Relaxed structures: amorphous Al54Si46 oxynitride with 19% N

A learned potential made each cell by melting and quenching, and DFT then relaxed it at 0 K.

A cell of the glass, with its volume free (Al22N12O51Si18), relaxed in r2SCAN+rVV10:
103
Lattice="10.6474 0 0 0 10.6474 0 0 0 10.6474" pbc="T T T"
Al 4.564 3.091 0.138
O 10.065 10.206 0.086
O 5.291 7.776 0.16
Si 6.847 7.319 0.342
Si 0.949 10.178 0.403
O 7.833 0.747 0.532
Al 1.293 2.724 0.544
N 2.787 6.991 0.514
N 2.79 3.923 0.836
Si 2.075 5.485 0.83
O 1.543 0.972 1.031
O 9.464 5.82 1.013
Al 5.47 9.41 0.997
N 3.621 9.736 1.003
N 7.356 8.722 1.112
Al 8.731 9.964 1.08
O 10.512 3.334 1.325
O 4.217 1.843 1.4
Al 7.248 2.127 1.488
O 6.801 6.18 1.456
O 5.22 4.08 1.616
Si 2.739 8.354 1.554
N 7.891 3.774 1.768
O 1.178 9.08 1.765
Si 9.457 4.387 1.921
Si 6.59 4.759 2.128
Al 3.058 0.743 2.198
O 1.297 5.694 2.236
Al 3.669 3.319 2.428
N 8.995 9.577 2.821
Si 7.556 8.709 2.925
O 5.795 9.261 2.871
O 6.982 1.333 2.972
O 3.376 8.017 3.033
O 2.423 2.248 3.147
Al 10.601 9.044 3.464
N 9.679 4.966 3.564
Si 0.615 5.836 3.72
Si 4.338 9.159 3.733
O 3.614 10.57 3.672
O 6.499 5.049 3.763
O 0.293 7.401 3.985
O 3.944 3.889 4.109
N 7.523 7.592 4.184
Al 8.089 5.859 4.353
Si 7.387 1.516 4.544
Al 2.271 3.178 4.697
N 0.364 10.253 4.741
N 8.997 1.959 4.898
Al 5.475 4.053 4.91
N 1.486 4.979 4.884
O 0.677 2.532 5.107
O 6.426 2.69 5.106
Al 9.804 3.657 5.183
O 4.774 8.567 5.184
O 7.004 0.143 5.34
Si 10.435 1.135 5.299
Al 6.507 8.169 5.596
O 8.358 4.853 5.769
Si 0.724 9.866 6.383
O 3.158 2.09 6.509
Al 1.972 5.647 6.478
O 4.947 4.446 6.613
O 3.416 6.727 6.63
O 2.233 9.387 6.577
N 6.114 6.805 6.75
Al 3.761 8.657 6.847
O 0.19 0.7 6.889
O 4.811 10.217 6.947
Al 6.713 0.05 7.064
O 10.032 3.892 7.065
O 10.375 8.776 7.127
O 7.258 8.985 7.081
Si 4.178 1.027 7.211
Si 4.789 5.993 7.232
O 5.649 1.739 7.396
O 8.859 6.6 7.429
Si 8.664 4.801 7.456
O 0.771 6.342 7.527
O 2.098 4.255 7.587
Al 5.749 3.42 7.914
Al 7.314 7.441 7.918
Si 10.287 7.395 7.88
O 7.298 4.177 8.06
Al 2.716 2.733 8.292
O 7.521 0.588 8.545
Al 0.532 4.186 8.478
O 3.383 0.932 8.669
O 3.868 8.589 8.689
O 4.564 5.886 8.83
O 4.316 3.293 9.04
O 9.54 4.86 9.104
O 1.242 2.759 9.379
O 10.148 7.438 9.521
O 7.448 6.988 9.57
Al 3.495 10.076 9.707
Al 3.975 7.205 9.779
O 1.761 9.743 9.772
Si 6.777 0.868 9.903
O 0.959 5.333 10.205
Si 10.074 5.965 10.198
O 5.55 10.467 10.164
O 6.273 2.362 10.473

A cell of the glass, with its volume free (Al20N12O48Si18), relaxed in r2SCAN+rVV10:
98
Lattice="10.4618 0 0 0 10.4618 0 0 0 10.4618" pbc="T T T"
Si 5.54 2.001 0
O 3.8 9.328 0.042
O 10.423 6.117 0.103
Al 7.271 5.125 0.216
Al 0.46 10.056 0.239
O 8.938 0.071 0.297
O 3.139 4.781 0.578
Al 4.835 4.649 0.941
O 5.947 6.121 0.934
O 2.475 2.227 1.102
O 0.792 8.415 1.291
O 5.268 1.281 1.479
N 8.488 4.74 1.526
Si 10.122 5.266 1.482
Al 4.27 10.144 1.519
Si 9.204 0.74 1.849
O 0.73 4.105 1.761
N 0.385 0.704 1.852
O 5.623 9.084 1.911
O 8.396 2.091 2.123
Al 2.532 3.903 2.074
O 4.44 3.63 2.309
Al 5.714 7.299 2.257
Si 1.894 1.279 2.367
N 2.996 0.058 2.732
O 10.429 6.28 2.748
Si 8.317 3.582 2.855
O 8.546 10.038 2.866
Al 0.837 7.781 2.973
Al 5.341 2.357 3.161
O 4.656 6.353 3.193
Al 6.801 9.636 3.164
O 2.164 2.577 3.374
O 2.35 5.212 3.381
O 2.547 7.806 3.426
O 6.777 7.848 3.528
O 6.841 3.369 3.642
O 9.474 3.911 3.927
O 5.964 0.608 3.971
Si 3.276 6.43 3.977
Al 0.579 4.785 4.098
O 0.6 9.171 4.066
Al 2.437 9.614 4.232
Al 9.392 9.531 4.566
O 8.952 7.667 4.737
O 4.667 2.707 4.849
Al 2.834 2.596 5.115
O 7.556 9.643 5.075
O 1.971 0.913 5.178
Al 7.251 7.828 5.182
N 0.657 6.299 5.274
O 9.734 0.529 5.516
O 3.497 9.09 5.53
Si 6.559 0.427 5.553
Al 6.245 3.312 5.608
N 1.635 3.959 5.563
N 3.346 6.388 5.723
O 7.369 1.819 5.859
Si 9.819 6.99 5.977
Si 0.719 0.825 6.195
O 6.818 4.816 6.228
Si 1.882 5.55 6.176
Si 3.362 7.907 6.608
N 6.754 7.434 6.824
O 9.923 8.413 6.781
O 5.817 10.281 6.804
O 9.012 5.97 6.938
O 0.193 2.155 7.017
Al 8.835 1.77 7.102
O 3.032 2.519 7.058
Si 7.403 5.944 7.235
O 1.869 7.843 7.301
O 1.168 10.27 7.326
Al 1.398 3.401 7.404
O 5.67 2.927 7.454
O 1.567 5.209 7.782
Si 0.661 8.826 7.784
Al 6.044 8.807 7.806
N 4.315 8.171 8.036
O 8.671 0.35 8.108
Si 4.178 3.023 8.105
O 8.412 3.091 8.099
O 4.014 4.58 8.51
Al 6.89 3.583 8.602
O 7.228 5.402 8.838
O 1.722 3.259 9.226
O 6.986 9.131 9.268
Si 7.841 0.02 9.429
Al 2.556 5.119 9.369
N 0.277 8.704 9.391
N 4.095 1.985 9.501
Si 3.498 8.175 9.469
O 1.585 0.61 9.815
O 6.763 1.206 9.758
N 2.434 6.978 9.891
Si 2.417 1.95 9.957
N 6.122 3.625 10.41
Si 0.869 7.471 10.365

A cell of the glass, with its volume free (Al21N11O51Si18), relaxed in r2SCAN+rVV10:
101
Lattice="10.8707 0 0 0 10.8707 0 0 0 10.8707" pbc="T T T"
O 1.947 6.118 0.028
Si 9.503 10.578 0.1
O 1.769 1.612 0.336
O 6.452 1.693 0.396
Si 4.959 1.028 0.528
Al 2.951 7.595 0.504
O 4.983 10.291 0.52
O 10.297 7.128 0.862
O 0.063 10.245 1.121
O 8.421 0.182 1.165
O 7.324 8.031 1.333
Al 1.357 0.575 1.608
Al 0.218 8.542 1.646
O 4.223 7.929 1.707
O 4.344 1.679 1.846
Al 8.818 7.229 1.84
O 1.91 8.359 1.811
Al 5.835 7.953 2.354
O 5.735 4.166 2.521
O 8.353 5.667 2.474
Al 7.891 1.016 2.637
O 9.181 2.148 2.726
O 9.744 8.415 2.771
O 2.571 10.77 2.784
O 0.982 1.746 2.928
Al 3.328 9.101 2.864
Al 4.983 2.674 3.083
Si 6.816 5.172 3.106
O 10.664 4.227 3.267
Si 10.531 2.633 3.386
O 6.155 6.59 3.388
O 5.496 9.3 3.425
O 6.537 1.889 3.672
O 8 10.554 3.818
Al 9.327 5.066 3.936
Al 2.393 1.228 4.033
Al 9.318 9.424 4.109
N 3.594 2.649 4.349
O 7.668 4.339 4.293
O 3.004 8.845 4.545
Al 6.75 9.518 4.603
O 8.112 8.3 4.824
O 10.722 9.836 4.893
O 10.5 2.292 4.953
Al 7.107 2.784 5.126
O 9.691 6.273 5.102
Si 3.17 3.492 5.746
N 1.649 0.87 5.887
Si 8.67 7.204 5.94
O 8.374 2.416 6.121
O 1.587 3.553 6.093
O 3.757 4.971 6.105
Si 3.341 8.909 6.101
Si 0.568 2.276 6.226
O 7.403 6.254 6.296
O 6.443 9.619 6.265
Al 0.745 9.969 6.301
O 6.154 3.825 6.403
O 4.299 7.623 6.481
N 3.945 10.495 6.619
O 6.055 1.284 6.722
N 1.935 8.76 7.033
Si 2.871 0.859 7.124
O 3.693 2.413 7.057
Si 5.598 10.649 7.119
Si 6.839 5.1 7.225
Si 4.083 6.178 7.158
O 9.217 7.979 7.213
Al 5.419 2.629 7.566
N 10.61 2.181 7.692
Al 8.828 2.554 7.714
O 10.692 10.307 7.83
O 8.125 4.439 8.121
N 5.507 5.791 8.055
O 2.852 6.3 8.28
Si 0.237 0.861 8.623
N 1.989 0.995 8.612
Si 2.035 8.047 8.594
Al 9.988 8.747 8.572
O 5.581 10.445 8.7
O 8.011 1.751 9.007
O 5.846 3.172 9.123
N 0.501 7.734 9.159
O 2.655 3.59 9.595
Si 5.811 6.437 9.632
Si 8.468 4.984 9.749
Al 3.05 5.233 9.832
O 5.862 8.105 9.828
N 3.118 8.578 9.793
Al 4.699 9.48 9.847
Si 2.605 2.002 9.908
O 10.044 5.143 9.853
O 10.329 0.771 10.031
Si 7.051 2.541 10.022
N 7.498 6.338 9.974
N 8.971 9.257 10.042
O 4.12 1.464 10.075
Al 0.245 6.409 10.34
Al 7.561 8.193 10.41
O 4.543 5.913 10.511
O 7.917 3.765 10.668

A cell of the glass, with its volume free (Al22N12O51Si18), relaxed in r2SCAN+rVV10:
103
Lattice="10.6017 0 0 0 10.6017 0 0 0 10.6017" pbc="T T T"
O 9.72 3.087 0.003
Al 8.344 10.539 0.123
Al 8.835 4.611 0.155
Al 2.917 3.217 0.447
Si 5.272 9.153 0.405
N 4.356 2.038 0.638
O 9.589 6.096 0.589
O 2.673 7.339 0.607
O 5.279 7.547 0.737
Al 3.969 6.114 0.843
Al 6.891 6.797 0.781
N 3.814 9.827 0.812
O 7.816 1.441 0.886
O 6.674 9.765 1.034
Si 2.73 8.705 1.513
Si 8.925 2.363 1.572
N 2.798 4.617 1.566
O 5.489 5.345 1.638
O 9.115 9.636 1.578
N 10.458 1.328 1.7
O 8.285 3.964 1.671
O 1.261 9.442 1.857
Si 10.518 10.279 2.172
Al 4.865 1.753 2.294
O 7.345 7.438 2.355
Al 7.6 9.253 2.581
O 0.414 3.817 2.913
Si 1.8 4.682 2.926
O 3.413 8.167 2.908
Si 5.529 4.865 3.201
O 4.496 0.444 3.299
O 8.929 2.481 3.323
O 5.412 3.095 3.366
Al 8.7 4.304 3.36
Al 0.103 2.073 3.46
N 1.601 6.233 3.553
O 6.948 10.478 3.685
O 10.193 10.49 3.792
N 7.072 4.989 3.923
Al 7.807 6.812 3.943
O 9.371 5.854 4.04
Si 3.078 6.989 3.978
O 1.678 1.525 4.075
N 4.328 5.766 4.095
O 8.512 8.528 4.106
Si 5.522 10.545 4.461
O 2.413 3.927 4.579
Al 0.221 6.598 4.614
Si 9.568 9.458 4.932
O 5.171 9.028 5.009
Al 6.09 2.531 5.134
O 0.157 8.33 5.142
Si 1.776 2.529 5.312
O 0.017 2.753 5.413
Al 3.805 4.686 5.497
O 6.946 6.826 5.487
N 2.777 7.706 5.51
O 7.766 3.058 5.724
N 5.395 1.029 5.765
O 5.363 3.947 5.869
Al 6.924 4.891 5.88
Si 3.992 8.7 6.055
O 9.14 10.22 6.243
Si 9.277 2.89 6.44
O 0.494 6.3 6.408
Al 1.269 8.02 6.575
N 2.653 2.36 6.718
O 3.354 9.944 6.804
O 9.291 4.476 6.883
Al 3.957 0.984 6.967
Si 6.436 7.185 6.952
O 3.267 5.185 7.119
O 4.808 7.61 7.149
O 7.272 8.434 7.452
O 9.454 1.844 7.605
Si 10.454 5.366 7.597
N 6.618 5.662 7.592
O 0.388 9.189 7.7
Al 9.469 0.099 7.947
Al 2.488 3.74 7.925
Al 3.659 6.571 8.147
O 0.91 4.38 8.268
O 2.186 7.599 8.271
O 9.679 6.316 8.631
O 4.245 1.081 8.742
O 7.875 10.355 8.941
O 6.139 3.445 8.977
Si 7.157 8.9 8.986
Si 6.13 5.043 9.054
Si 1.263 8.807 9.055
O 3.429 3.629 9.377
O 5.601 9.143 9.386
O 4.683 5.878 9.499
O 2.057 10.053 9.53
Al 4.863 2.495 9.558
O 9.969 0.334 9.755
Si 9.512 7.203 10.017
N 7.957 7.906 10.101
O 0.185 8.19 10.089
Al 3.221 0.551 10.244
O 7.226 5.343 10.268
Al 0.2 1.667 10.491
O 1.895 1.881 10.457

A cell of the glass, with its volume free (Al22N12O51Si18), relaxed in r2SCAN+rVV10:
103
Lattice="10.5971 0 0 0 10.5971 0 0 0 10.5971" pbc="T T T"
N 1.445 0.94 0.102
Al 6.124 6.731 0.317
O 0.337 8.832 0.27
O 5.324 10.554 0.385
Si 0.188 2.032 0.497
O 8.721 4.315 0.476
O 7.616 7.738 0.579
O 8.399 0.106 0.685
N 4.536 2.695 0.73
O 0.673 3.59 0.722
N 5.977 4.974 0.725
O 2.855 9.398 0.772
Si 1.337 9.984 0.805
Si 7.169 3.735 0.875
Si 4.479 9.325 0.89
Si 2.032 4.597 1.039
O 0.89 5.853 1.179
Al 9.985 4.903 1.778
O 9.908 1.798 1.879
Si 8.304 7.647 2.129
Al 9.409 0.001 2.164
O 9.187 6.361 2.168
Al 3.68 2.366 2.268
O 0.684 10.284 2.315
N 7.344 3.133 2.402
N 2.682 3.9 2.433
N 4.76 8.921 2.493
O 3.487 6.555 2.606
O 8.97 8.985 2.608
O 6.943 7.361 3.01
O 2.98 1.031 3.252
Al 8.833 2.554 3.315
Si 3.623 7.956 3.328
O 9.938 4.016 3.373
Al 3.638 5.03 3.392
O 5.028 2.309 3.641
Si 5.989 8.532 3.584
Si 6.296 3.377 3.686
O 2.274 8.68 3.735
Al 1.782 10.381 3.726
O 8.861 0.764 3.823
O 5.486 4.829 3.805
O 6.779 9.817 4.055
O 0.562 6.161 4.497
N 4.874 7.772 4.74
Al 3.925 1.375 4.792
O 7.467 3.115 4.82
Si 10.49 4.718 4.863
Si 8.092 10.298 4.852
O 3.455 5.342 5.119
O 1.334 0.289 5.277
Al 5.161 5.88 5.315
O 1.002 3.675 5.403
O 8.937 9.038 5.417
O 4.222 10.372 5.364
O 9.2 4.848 5.802
Al 1.372 7.033 5.757
O 3.662 2.636 5.955
Si 4.266 8.915 6.013
O 7.459 0.472 6.099
Al 2.466 4.221 6.201
O 2.776 8.224 6.255
Al 7.745 4.071 6.376
N 6.24 5.261 6.567
O 0.405 8.127 6.828
Al 1.014 0.194 6.926
Si 9.573 8.946 6.935
O 1.726 5.82 6.96
O 8.93 2.371 7.221
O 6.36 2.571 7.207
Si 7.513 1.449 7.343
O 5.197 8.92 7.325
O 9.975 10.443 7.344
Al 4.469 2.834 7.614
O 3.174 4.097 7.807
O 1.09 1.741 7.887
Al 2.1 8.141 7.987
O 8.563 8.375 8.021
Si 6.387 5.245 8.229
O 2.049 9.951 8.197
Si 10.256 2.5 8.251
O 7.897 4.563 8.337
O 3.664 7.032 8.304
O 10.589 4.052 8.54
Al 2.584 5.603 8.605
O 7.502 0.621 8.747
N 4.099 1.461 8.744
Al 5.101 7.854 8.675
Al 2.407 0.957 9.042
O 5.314 4.188 8.98
N 6.511 6.727 9.068
O 1.496 7.017 9.227
Al 9.276 4.79 9.388
Al 8.171 7.526 9.42
N 9.671 1.953 9.774
O 9.541 6.482 9.811
Si 8.201 1.171 10.121
Al 5.169 1.473 10.184
O 7.018 2.355 10.441
N 3.078 4.961 10.376
O 4.925 8.041 10.533
Si 4.588 4.194 10.555
Al 0.455 7.13 10.562

A cell of the glass, with its volume free (Al20N12O48Si18), relaxed in r2SCAN+rVV10:
98
Lattice="10.6389 0 0 0 10.6389 0 0 0 10.6389" pbc="T T T"
Al 8.991 0.685 0.137
Si 1.535 4.736 0.059
N 6.958 1.14 0.226
Al 6.352 7.893 0.181
N 2.813 3.618 0.252
O 6.788 6.312 0.453
Si 7.75 5.108 0.809
O 4.291 0.041 0.863
Al 3.383 1.868 0.937
O 10.049 1.708 1.019
Si 5.968 0.004 1.077
O 6.974 3.784 1.143
O 8.938 9.75 1.121
Al 10.172 6.617 1.329
N 0.66 5.194 1.409
O 6.265 9.115 1.359
O 2.008 1.204 1.761
Al 6.415 2.419 2.007
O 8.729 5.675 2.018
O 4.581 2.603 2.141
Si 0.481 1.446 2.181
Si 9.803 9.364 2.405
O 6.235 0.666 2.555
Si 0.991 4.376 2.84
N 9.927 7.767 2.788
N 10.552 0.04 3.108
O 0.498 2.835 3.067
O 2.537 4.549 3.224
Al 3.945 3.622 3.481
O 7.251 2.739 3.604
Al 9.235 6.285 3.81
O 5.359 4.522 3.948
O 0.105 5.249 3.937
Al 5.477 10.491 3.9
O 3.953 0.519 4.168
O 5.838 8.841 4.268
Si 6.769 4.071 4.498
O 7.881 5.298 4.679
Al 10.533 0.354 4.898
O 3.276 2.85 5.057
O 6.734 0.287 5.189
Al 7.691 1.785 5.198
O 8.301 8.709 5.302
O 1.665 0.566 5.39
Si 3.205 1.234 5.366
N 9.42 1.616 5.465
Si 6.778 9.229 5.511
Al 0.632 5.481 5.617
N 9.746 6.544 5.819
O 7.017 3.301 5.925
O 2.743 8.405 5.938
O 0.007 9.362 5.863
O 0.936 3.833 6.112
O 2.291 5.835 6.196
Si 9.514 8.183 6.281
Al 1.699 9.671 6.361
Al 2.918 4.044 6.472
Al 8.346 5.371 6.539
Al 10.251 2.743 6.567
O 4.652 4.426 6.713
O 3.811 0.928 6.814
O 6.221 8.88 6.936
Si 2.684 7.224 7.016
O 9.256 4.092 7.521
O 6.933 5.603 7.52
Si 5.798 4.5 7.801
O 9.171 8.168 7.816
N 0.31 1.815 7.908
O 3.966 7.033 7.92
O 1.339 7.58 7.985
O 1.808 10.215 7.994
N 2.789 3.288 8.147
O 6.89 0.66 8.217
Al 6.184 9.723 8.408
Al 3.463 0.796 8.514
O 6.391 3.185 8.571
Si 0.597 0.395 8.772
Si 1.364 2.719 8.842
O 4.479 10.007 8.997
Si 9.423 3.81 9.206
Si 7.037 1.87 9.251
O 4.796 4.834 9.275
Al 9.108 8.751 9.431
O 8.631 2.368 9.464
Si 3.773 3.497 9.518
Al 3.935 6.412 9.53
N 9.916 10.358 9.47
O 1.893 1.246 9.648
N 0.429 3.892 9.61
O 7.258 8.767 9.56
Si 1.321 7.541 9.655
O 4.357 1.964 9.78
N 2.198 6.143 10.007
O 8.697 4.938 10.11
O 10.365 7.499 10.31
O 2.067 8.825 10.32
O 4.626 7.743 10.457
Al 3.73 9.284 10.455
